Relaxed structures: amorphous Ga42Si30W20In8 oxide

A learned potential made each cell by melting and quenching, and DFT then relaxed it at 0 K.

A cell of the glass, with its volume free (Ga15In3O68Si10W7), relaxed in r2SCAN+rVV10:
103
Lattice="11.2717 0 0 0 11.2717 0 0 0 11.2717" pbc="T T T"
O 9.295 10.465 0.101
O 1.237 6.446 0.213
Si 6.991 5.681 0.299
W 3.694 1.978 0.419
O 7.538 7.193 0.472
O 8.362 4.782 0.645
O 9.465 2.333 0.905
O 3.425 3.655 0.993
O 2.894 8.728 1.011
O 2.495 0.789 1.103
O 0.397 9.808 1.143
O 6.971 10.738 1.202
O 5.862 5.44 1.404
Si 8.494 10.362 1.516
O 5.039 1.657 1.578
O 10.284 6.751 1.785
Ga 2.187 10.406 1.752
W 0.717 6.334 1.915
Ga 4.28 4.923 2.062
Ga 8.39 7.188 2.068
O 2.936 6.176 2.302
O 8.864 8.941 2.283
O 7.178 3.139 2.509
O 0.403 4.66 2.637
O 9.338 11.236 2.611
Ga 3.103 7.987 2.699
In 8.865 1.934 2.863
O 3.661 9.932 2.939
O 1.13 7.791 2.957
In 10.788 9.556 3.135
Ga 5.742 2.253 3.281
O 1.195 10.86 3.332
O 2.577 3.538 3.55
O 7.758 6.369 3.516
O 11.053 2.188 3.567
O 5.063 4.191 3.588
Ga 7.557 4.606 3.579
Si 10.919 3.796 3.843
O 9.345 3.968 3.806
O 6.002 9.857 4.207
O 7.354 1.29 4.326
Si 4.423 9.743 4.349
Ga 0.836 0.957 4.427
O 3.81 8.134 4.493
O 4.634 1.669 4.634
O 2.562 5.806 5.12
O 10.904 9.032 5.077
W 2.302 3.924 5.178
O 0.41 4.19 5.229
Ga 7.219 10.64 5.348
O 6.978 3.993 5.362
Ga 5.278 4.678 5.383
O 1.912 2.01 5.574
O 3.847 10.645 5.586
O 8.997 10.757 5.633
Si 3.532 7.003 5.733
O 4.994 6.365 5.889
O 0.257 0.17 6.034
Si 4.596 0.787 5.984
Ga 7.184 2.23 5.989
Si 10.399 10.164 6.127
O 3.837 3.766 6.203
O 6.152 0.55 6.442
O 6.967 9.21 6.678
O 2.845 7.782 6.905
Ga 1.744 0.944 7.142
O 8.637 1.913 7.082
O 3.817 1.429 7.302
O 10.611 9.585 7.624
In 1.28 8.754 7.728
O 6.421 2.748 7.835
O 11.265 7.003 7.954
O 2.161 10.725 8.062
O 0.789 2.133 8.244
O 4.884 9.569 8.234
Ga 4.63 2.895 8.292
O 8.308 7.759 8.339
W 6.419 8.602 8.257
O 5.602 6.966 8.384
O 4.274 4.646 8.62
W 7.975 1.873 8.802
W 9.958 7.546 9.047
Ga 3.481 10.204 9.269
O 9.632 1.366 9.367
Si 5.014 5.809 9.426
O 6.944 0.629 9.553
O 2.327 8.754 9.584
W 0.208 2.012 9.931
O 6.872 9.268 9.882
O 4.365 2.212 10.028
O 8.055 3.287 9.952
O 6.397 5.31 10.12
O 9.765 6.189 10.064
O 10.792 8.816 10.148
O 0.323 0.182 10.4
O 10.578 3.598 10.36
O 4.076 6.493 10.539
O 1.737 2.408 10.716
O 4.356 10.937 10.716
Ga 6.176 10.711 10.826
Ga 2.685 7.556 10.874
Si 10.844 10.159 11.061
Si 9.117 3.547 11.204

A cell of the glass, with its volume free (Ga14In2O67Si11W7), relaxed in r2SCAN+rVV10:
101
Lattice="11.6426 0 0 0 11.6426 0 0 0 11.6426" pbc="T T T"
Ga 6.429 10.174 0.196
O 11.097 2.898 0.265
O 0.707 5.134 0.338
Ga 5.19 1.243 0.491
Si 0.434 6.741 0.554
O 8.704 7.147 0.817
O 1.313 0.209 0.898
O 10.226 9.459 0.862
Si 3.398 3.735 1.062
W 6.952 7.113 1.1
O 6.299 0.016 1.153
Si 0.478 3.75 1.231
O 4.564 2.707 1.333
O 1.93 3.063 1.292
O 3.763 8.264 1.299
W 11.212 11.298 1.316
O 8.976 3.946 1.372
O 6.399 8.757 1.485
O 3.587 5.127 1.836
O 0.204 7.21 2.044
O 10.415 0.895 2.185
O 6.421 6.044 2.426
Ga 10.726 8.565 2.535
O 11.513 4.066 2.658
O 11.64 10.143 2.724
Ga 9.757 4.189 3.058
Ga 4.831 5.321 3.144
O 9.185 8.142 3.349
O 5.557 3.776 3.79
O 9.411 2.662 4.112
O 9.169 5.521 4.065
Si 9.275 7.054 4.548
O 4.302 6.336 4.557
O 11.371 0.75 5.162
Si 5.482 3.413 5.326
O 10.701 7.364 5.276
W 9.867 1.65 5.49
O 7.995 7.273 5.542
O 5.611 1.865 5.69
O 8.436 0.595 5.866
O 0.497 9.547 5.944
Si 4.057 5.806 6.05
O 4.222 4.163 6.066
O 6.811 4.162 6.139
Ga 7.042 6.058 6.331
Si 11.199 8.34 6.487
Ga 0.632 11.252 6.458
Ga 6.783 0.923 6.65
O 0.54 4.736 6.709
O 10.071 2.773 6.835
O 2.732 6.284 6.796
O 5.329 6.409 6.963
O 9.812 8.918 7.144
O 2.031 0.502 7.161
O 6.159 10.974 7.292
Si 1.26 5.975 7.438
O 0.459 7.391 7.465
O 10.928 11.575 7.703
Ga 6.722 3.806 7.997
Ga 11.226 3.834 8
O 7.128 2.052 8.146
O 7.585 5.54 8.208
Ga 9.617 10.359 8.182
Si 1.989 1.415 8.482
O 0.659 2.378 8.539
O 10.225 5.316 8.492
O 3.789 10.011 8.544
O 6.235 8.421 8.587
O 3.38 2.15 8.724
W 5.5 10.052 8.718
O 5.316 4.419 8.983
O 1.457 5.396 8.97
O 8.751 0.103 9.054
Si 8.918 5.751 9.226
In 5.596 6.516 9.156
In 10.821 1.001 9.485
O 10.04 2.94 9.608
O 8.772 7.272 9.71
O 10.359 9.502 9.736
O 1.534 0.484 9.844
Ga 7.312 1.087 9.796
Ga 4.418 3.054 9.856
O 6.224 11.197 10.012
O 3.769 6.996 10.065
Ga 2.421 5.663 10.422
O 8.525 4.769 10.508
O 5.829 2.12 10.568
O 4.987 9.278 10.797
O 3.378 4.155 11.045
W 9.538 8.524 10.951
O 7.956 9.408 11.067
O 2.252 9.903 11.114
O 6.228 6.581 11.204
O 10.93 7.227 11.183
Si 2.237 11.571 11.218
O 8.31 1.833 11.283
W 9.324 3.286 11.34
W 3.402 8.476 11.301
O 10.664 11.635 11.252
O 3.696 0.475 11.366
O 1.835 7.197 11.445

A cell of the glass, with its volume free (Ga15In3O68Si10W7), relaxed in r2SCAN+rVV10:
103
Lattice="11.5527 0 0 0 11.5527 0 0 0 11.5527" pbc="T T T"
Ga 6.927 11.152 0.078
O 8.132 3.883 0.204
Si 8.178 7.246 0.157
O 6.743 6.582 0.444
O 0.054 9.78 0.389
O 6.614 1.384 0.589
W 6.486 3.147 0.632
O 10.607 1.951 0.834
O 4.717 3.676 1.058
O 0.986 7.388 1.212
Si 0.845 8.966 1.46
O 8.862 7.63 1.598
O 2.316 9.726 1.614
In 5.398 7.439 1.706
O 7.314 10.518 1.756
O 1.403 2.228 1.951
Si 11.386 1.949 2.28
O 2.628 4.807 2.313
O 4.907 9.419 2.268
Si 4.239 4.498 2.379
O 6.933 3.494 2.461
Ga 1.919 6.488 2.452
O 5.149 5.717 2.735
Si 3.379 9.255 2.753
O 3.273 7.648 2.956
O 0.263 9.178 3.031
O 11.164 0.582 3.073
Si 8.314 7.343 3.112
O 10.868 3.169 3.246
Ga 2.396 2.761 3.349
O 8.05 5.752 3.283
O 6.9 8.196 3.28
W 6.603 10.234 3.413
O 5.469 0.116 3.497
O 4.181 3.307 3.548
Si 7.482 4.329 3.772
In 1.051 10.99 3.833
O 0.783 6.488 3.929
O 2.977 10.171 4.042
O 9.368 7.816 4.209
Ga 11.131 7.896 4.2
O 2.551 1.156 4.383
O 7.938 10.591 4.416
O 8.624 3.398 4.473
Si 10.202 3.466 4.7
O 1.595 3.469 4.89
O 6.395 4.469 4.946
Ga 4.161 11.541 4.876
Ga 5.058 3.347 5.214
Ga 0.897 5.144 5.208
O 10.652 4.881 5.341
O 5.29 9.968 5.345
O 5.071 1.572 5.72
Ga 1.212 1.764 5.708
O 0.756 11.49 5.844
O 10.763 2.378 5.862
O 11.534 8.527 5.91
O 3.962 4.253 6.411
O 1.927 6.03 6.461
O 4.582 7.09 6.454
Ga 4.583 8.968 6.673
O 2.695 9.126 6.669
Ga 1.473 7.802 6.778
O 3.511 0.108 6.856
Ga 1.892 10.768 7.125
O 1.282 2.151 7.541
W 3.967 5.74 7.469
W 5.019 1.242 7.642
Ga 11.053 2.898 7.636
O 6.098 2.734 7.725
In 10.451 9.103 7.654
O 8.476 9.328 8.148
O 0.023 4.592 8.157
O 6.019 11.53 8.179
O 0.349 7.399 8.285
O 0.623 10.245 8.303
O 5.43 5.44 8.451
O 2.875 6.873 8.586
O 4.797 9.019 8.566
O 2.704 4.542 8.658
Ga 2.408 2.75 8.874
Ga 6.606 4.06 8.88
W 1.174 5.823 8.891
O 3.866 1.68 9.007
O 10.342 1.987 9.042
O 8.343 4.421 9.134
O 10.31 9.434 9.788
Si 8.685 9.629 9.756
W 4.188 9.33 10.244
O 2.503 9.897 10.173
Ga 0.437 10.207 10.21
O 8.157 11.058 10.328
O 1.347 2.883 10.382
O 0.309 0.483 10.508
O 5.962 3.431 10.469
W 11.273 2.169 10.644
Si 9.032 4.637 10.589
O 0.928 5.806 10.56
O 10.46 3.92 10.704
O 7.97 8.549 10.763
O 9.154 6.202 10.936
O 5.248 10.578 10.988
O 4.289 7.932 11.318

A cell of the glass, with its volume free (Ga15In3O68Si10W7), relaxed in r2SCAN+rVV10:
103
Lattice="11.4853 0 0 0 11.4853 0 0 0 11.4853" pbc="T T T"
O 0.137 1.726 0.147
O 5.806 8.296 0.197
O 0.475 8.546 0.22
Si 9.096 5.568 0.601
O 7.921 6.737 0.656
O 10.482 6.369 0.768
O 2.656 2.233 1.349
Ga 2.264 5.223 1.259
Si 0.033 7.416 1.411
Ga 4.958 0.463 1.535
O 6.788 0.885 1.468
W 0.938 1.961 1.772
O 8.745 4.532 1.785
O 1.397 6.688 1.804
Ga 6.366 9.088 1.795
O 7.978 9.994 1.805
O 9.328 1.338 1.941
O 3.665 4.696 2.15
O 11.404 3.432 2.255
Ga 9.624 3.138 2.449
O 5.141 10.288 2.405
O 2.301 9.326 2.51
W 8.071 0.198 2.563
O 0.684 0.47 2.599
O 10.775 8.233 2.551
O 4.393 1.323 3.009
Ga 3.628 3.071 2.966
O 6.499 7.664 3.022
O 1.869 2.779 3.779
Ga 10.438 9.35 3.883
O 9.32 10.812 3.975
O 7.103 0.48 4.069
O 9.323 2.629 4.21
W 2.183 9.188 4.209
O 4.064 7.974 4.421
In 5.043 11.337 4.401
O 4.592 3.576 4.485
O 0.561 9.859 4.645
O 1.643 7.433 4.685
W 5.781 7.865 4.663
O 10.312 4.915 4.964
O 3.29 10.386 4.981
O 9.28 8.439 5.116
O 6.275 9.519 5.129
Si 1.567 3.315 5.268
O 1.559 4.933 5.398
Si 4.378 2.769 5.83
W 9.512 3.459 5.794
In 9.584 6.582 5.817
Si 1.554 6.435 5.944
O 6.237 6.593 5.865
In 8.508 10.312 5.874
O 5.03 1.244 5.956
O 0.13 2.824 5.979
O 8.114 4.789 5.968
O 2.793 2.768 6.235
O 8.267 2.31 6.543
O 0.147 6.872 6.717
O 5.521 3.365 6.882
Ga 6.435 4.992 6.905
O 2.796 6.698 6.937
Ga 6.6 1.693 7.021
O 7.106 11.36 7.086
O 10.019 10.544 7.295
O 7.432 9.017 7.59
O 10.094 3.839 7.733
Ga 0.303 2.993 7.91
O 9.177 6.395 7.893
O 4.888 5.541 8.119
Si 3.689 6.652 8.284
Si 7.083 10.411 8.427
O 0.051 1.374 8.53
Ga 11.371 7.422 8.48
O 4.36 8.078 8.542
O 3.539 1.043 8.63
O 1.555 4.082 8.569
O 7.166 4.511 8.611
Ga 8.282 7.791 8.625
O 6.37 1.52 8.899
Ga 8.992 4.773 8.88
O 1.231 8.74 8.882
Si 9.905 10.228 8.853
O 9.948 8.543 9.028
O 5.747 10.397 9.341
O 8.393 10.628 9.394
O 2.792 6.173 9.548
Ga 5.595 4.666 9.633
O 0.138 6.061 9.603
W 4.772 1.437 9.746
O 6.957 7.354 9.711
Si 1.495 5.172 9.758
Ga 4.901 8.923 10.033
O 11.014 10.591 9.978
Ga 0.378 0.77 10.135
O 4.59 3.196 10.123
W 1.516 9.432 10.516
O 9.062 4.825 10.658
O 1.851 11.193 10.651
O 3.2 8.96 10.864
O 5.639 5.645 11.147
O 1.603 4.537 11.226
Si 6.623 6.898 11.22
O 4.534 0.455 11.27

A cell of the glass, with its volume free (Ga14In2O67Si11W7), relaxed in r2SCAN+rVV10:
101
Lattice="11.1003 0 0 0 11.1003 0 0 0 11.1003" pbc="T T T"
O 9.059 9.114 0.048
O 10.182 3.127 0.241
Si 8.09 7.777 0.201
O 2.398 0.213 0.27
Si 3.876 10.853 0.267
O 7.4 3.661 0.406
O 1.73 4.717 0.389
Ga 1.582 6.537 0.423
Ga 4.852 7.848 0.437
Ga 1.046 1.385 0.457
O 5.634 6.198 0.696
O 4.984 0.707 0.921
O 10.75 0.294 1.036
O 0.07 7.466 0.994
O 4.092 9.448 1.062
O 3.109 7.201 1.2
W 10.994 9.291 1.166
O 7.538 0.299 1.307
W 8.911 3.429 1.359
O 8.167 6.889 1.488
O 4.08 3.752 1.589
Si 2.343 3.892 1.683
O 1.672 2.458 1.761
Si 6.137 0.631 2.057
O 1.395 9.538 2.085
Ga 6.614 6.332 2.386
O 8.982 2.06 2.493
O 9.446 4.784 2.497
Ga 2.937 8.596 2.513
O 9.842 9.611 2.52
O 6.057 2.124 2.64
O 5.819 7.981 2.657
Ga 9.909 0.416 2.798
Si 5.156 3.453 2.908
O 6.304 4.586 2.859
O 2.008 4.729 2.988
O 5.964 10.603 3.204
O 1.996 7.385 3.64
Si 5.465 9.143 3.723
O 0.218 0.899 3.95
Si 9.362 5.624 3.885
O 10.518 6.735 3.884
O 3.89 9.232 3.935
O 7.922 6.409 3.957
O 8.566 0.033 4.166
O 4.219 3.3 4.194
Ga 2.887 5.707 4.178
O 4.573 6.12 4.529
Si 0.775 7.176 4.65
O 6.348 8.806 5.148
O 6.17 1.441 5.154
O 9.436 4.702 5.23
O 2.887 1.365 5.424
W 1.075 1.487 5.446
O 1.377 5.833 5.425
Ga 7.674 7.482 5.393
W 7.769 0.806 5.534
O 0.449 8.386 5.655
Ga 4.493 2.333 5.812
O 0.579 3.181 5.818
O 8.769 2.194 5.998
Ga 5.006 5.595 6.207
O 8.962 8.44 6.21
O 5.59 3.832 6.416
In 7.7 3.968 6.403
Ga 0.07 4.875 6.428
O 6.873 6.15 6.491
O 0.503 0.526 6.745
Si 10.416 8.001 6.784
O 7.502 10.792 6.934
O 10.4 6.424 7.041
Ga 6.346 9.368 7.003
O 3.694 6.353 7.181
O 4.981 1.228 7.436
O 4.639 9.544 7.407
O 3.009 3 7.618
O 8.5 4.945 8.059
O 7.023 8.074 8.106
O 7.264 2.56 8.214
O 0.844 4.537 8.217
O 10.858 8.698 8.181
W 7.471 6.329 8.536
O 2.315 9.379 8.515
W 6.016 1.528 8.845
Si 3.903 9.436 8.803
Ga 3.315 6.587 8.88
W 2.181 3.66 8.989
O 6.029 5.554 9.164
Si 1.008 8.706 9.19
O 6.978 0.126 9.55
O 4.259 8.021 9.648
O 3.47 4.885 9.669
O 1.6 7.175 9.651
O 4.354 10.646 9.793
O 1.493 2.305 9.925
O 5.069 2.576 9.961
O 8.441 6.802 10.02
O 0.55 9.534 10.481
In 5.383 4.371 10.955
Ga 7.578 10.303 10.992
O 6.66 8.618 11.071

A cell of the glass, with its volume free (Ga14In4O65Si10W6), relaxed in r2SCAN+rVV10:
99
Lattice="10.9991 0 0 0 10.9991 0 0 0 10.9991" pbc="T T T"
O 4.079 2.486 0.058
O 6.538 9.283 0.138
In 6.984 1.014 0.176
O 0.289 10.181 0.357
O 9.008 0.725 0.454
O 7.815 6.549 0.547
Ga 3.593 0.813 0.623
O 9.495 8.53 0.556
Si 9.391 6.9 0.692
Ga 3.028 8.525 0.943
O 5.401 0.211 1.372
O 6.499 4.458 1.418
O 10.956 1.824 1.586
Si 5.777 9.594 1.569
O 4.588 8.568 1.896
O 7.655 2.241 1.969
O 1.732 8.52 2.241
In 10.699 9.117 2.21
Ga 9.256 1.369 2.324
O 9.806 6.825 2.274
O 2.999 0.828 2.42
Si 7.333 3.699 2.608
O 6.885 9.496 2.713
O 0.439 4.934 2.842
O 8.746 4.486 2.956
O 9.636 10.669 2.997
Si 9.954 5.533 3.244
O 2.668 3.508 3.43
O 6.482 3.449 3.938
Ga 1.981 8.307 4.122
W 2.734 0.584 4.161
O 9.462 1.894 4.238
W 1.66 4.615 4.244
Si 7.195 9.17 4.247
O 8.534 8.328 4.305
O 0.204 8.797 4.295
O 1.003 0.725 4.41
O 2.327 6.465 4.4
O 3.082 9.848 4.47
Ga 10.18 0.191 4.667
O 10.119 6.007 4.765
O 6.028 8.294 4.983
O 7.299 10.631 4.979
O 6.251 5.641 5.14
O 0.443 3.69 5.2
Ga 9.972 7.788 5.24
O 3.557 1.689 5.303
Si 6.632 4.093 5.43
Ga 9.66 3.144 5.567
O 2.867 4.633 5.915
O 8.128 3.961 6.003
Si 6.069 7.007 5.979
O 1.974 8.114 6.248
O 9.945 10.582 6.292
O 5.573 3.363 6.445
Ga 3.005 6.44 6.398
Si 6.965 10.872 6.549
Ga 3.653 3.077 6.591
O 5.46 0.305 6.828
O 4.691 6.928 6.785
O 7.317 7.066 7.024
O 9.81 7.965 7.026
O 7.824 1.125 7.274
O 10.229 2.472 7.272
O 1.87 2.593 7.333
O 7.508 9.571 7.359
O 1.381 10.667 7.367
Ga 9.616 0.715 7.64
Si 8.323 8.194 7.579
W 1.883 9.102 7.809
In 5.954 1.895 8.121
O 0.228 5.006 8.077
O 2.616 6.555 8.266
O 4.086 2.818 8.437
W 0.635 3.313 8.363
O 3.536 9.372 8.357
O 0.672 8.473 9.112
O 8.543 8.233 9.22
O 10.155 0.005 9.253
O 6.971 5.768 9.397
Ga 4.057 6.57 9.489
O 5.33 7.887 9.49
O 5.805 0.339 9.573
O 2.046 3.922 9.665
In 1.121 6.292 9.695
Ga 4.91 9.742 9.673
O 10.77 2.465 9.761
O 6.74 2.849 9.911
Si 3.654 3.498 9.881
Ga 10.119 9.27 9.946
O 4.511 4.88 10.059
Ga 7.025 7.651 10.24
W 7.181 4.505 10.645
O 1.804 1.172 10.78
O 10.47 6.201 10.775
O 2.776 7.089 10.811
O 8.84 4.159 10.853
O 3.474 10.052 10.896
W 0.043 0.996 10.979
